Relaxed structures: bilayer KF(H2O)2

The layers stand free in vacuum.

One layer alone (2 F, 8 H, 2 K and 4 O atoms), relaxed in r2SCAN+rVV10:
16
Lattice="3.9877 0 0 0 7.9363 0 0 0 25.92" pbc="T T F"
H 0 2.772 13.441
H 1.226 6.463 13.382
H 2.762 6.463 13.382
O 1.994 5.868 13.478
F 0 7.762 13.968
H 0 1.39 14.129
O 0 2.377 14.318
K 1.994 4.017 15.626
K 1.994 7.554 15.604
F 0 5.728 16.445
H 0 6.812 17.284
O 1.994 1.813 17.41
H 1.235 1.26 17.662
H 2.753 1.26 17.662
O 0 7.72 17.825
H 0 7.459 18.749
